Relaxed point defects in CsLu2CuSe3Te (P3m1)

Each is one defect in a periodic cell, named by the atoms that it adds and removes. Nearby atoms may have rearranged, and its site needn't be the most stable one. Unless it was free, the lattice is the bulk crystal's, which may come from another functional.

One Te vacancy (Cs9Cu9Lu18Se27Te8), relaxed in r2SCAN+rVV10:
71
Lattice="-12.4434 0 0 6.2217 -10.7763 0 -18.665 10.7763 14.9588" pbc="T T T"
Cs -8.312 -7.175 0.079
Cs -4.131 -7.175 0.079
Cs 0 -7.183 0.057
Cs -10.37 -3.593 0.057
Cs -6.222 -3.584 0.113
Cs -2.073 -3.593 0.057
Cs -12.443 -0.019 0.079
Cs -8.288 -0.004 0.113
Cs -4.155 -0.004 0.113
Se -6.222 -8.382 2.654
Se -2.087 -8.393 2.696
Se 2.087 -8.393 2.696
Se -8.279 -4.795 2.696
Se -4.164 -4.795 2.696
Se 0 -4.789 2.657
Se -10.366 -1.18 2.696
Se -6.222 -1.197 2.746
Se -2.077 -1.18 2.696
Lu -8.268 -7.2 4.282
Lu -4.175 -7.2 4.282
Lu 0 -7.184 4.251
Lu -10.37 -3.592 4.251
Lu -6.222 -3.628 4.313
Lu -2.073 -3.592 4.251
Lu -12.443 0.032 4.282
Lu -8.327 0.018 4.313
Lu -4.117 0.018 4.313
Se -10.367 -5.988 5.681
Se -2.076 -5.988 5.681
Se -12.443 -2.392 5.681
Se -8.308 -2.402 5.707
Se -4.136 -2.402 5.707
Se -6.222 1.211 5.707
Se -6.222 -6.058 5.803
Se -14.455 1.233 5.803
Se -10.431 1.233 5.803
Cu -16.546 -2.421 8.086
Cu -12.443 -2.354 8.064
Cu -8.34 -2.421 8.086
Cu -18.665 1.249 8.086
Cu -20.774 4.769 8.064
Cu -16.556 4.769 8.064
Cu -13.685 1.678 8.188
Cu -11.201 1.678 8.188
Cu -12.443 3.829 8.188
Te -14.508 -1.045 8.848
Te -10.379 -1.045 8.848
Te -20.875 2.326 8.848
Te -16.455 2.326 8.848
Te -22.94 5.903 8.848
Te -14.39 5.903 8.848
Te -18.665 5.987 8.825
Te -18.665 -1.197 8.921
Lu -18.665 3.571 10.637
Lu -20.757 7.195 10.637
Lu -16.573 7.195 10.637
Lu -12.443 -0.034 10.739
Lu -22.784 3.609 10.739
Lu -14.546 3.609 10.739
Lu -20.736 -0.002 10.789
Lu -16.594 -0.002 10.789
Lu -24.887 7.188 10.789
Se -22.856 1.222 12.212
Se -18.665 1.229 12.232
Se -14.474 1.222 12.212
Se -24.887 4.739 12.212
Se -20.721 4.8 12.163
Se -16.609 4.8 12.163
Se -26.988 8.366 12.232
Se -22.786 8.366 12.232
Se -18.665 8.361 12.163
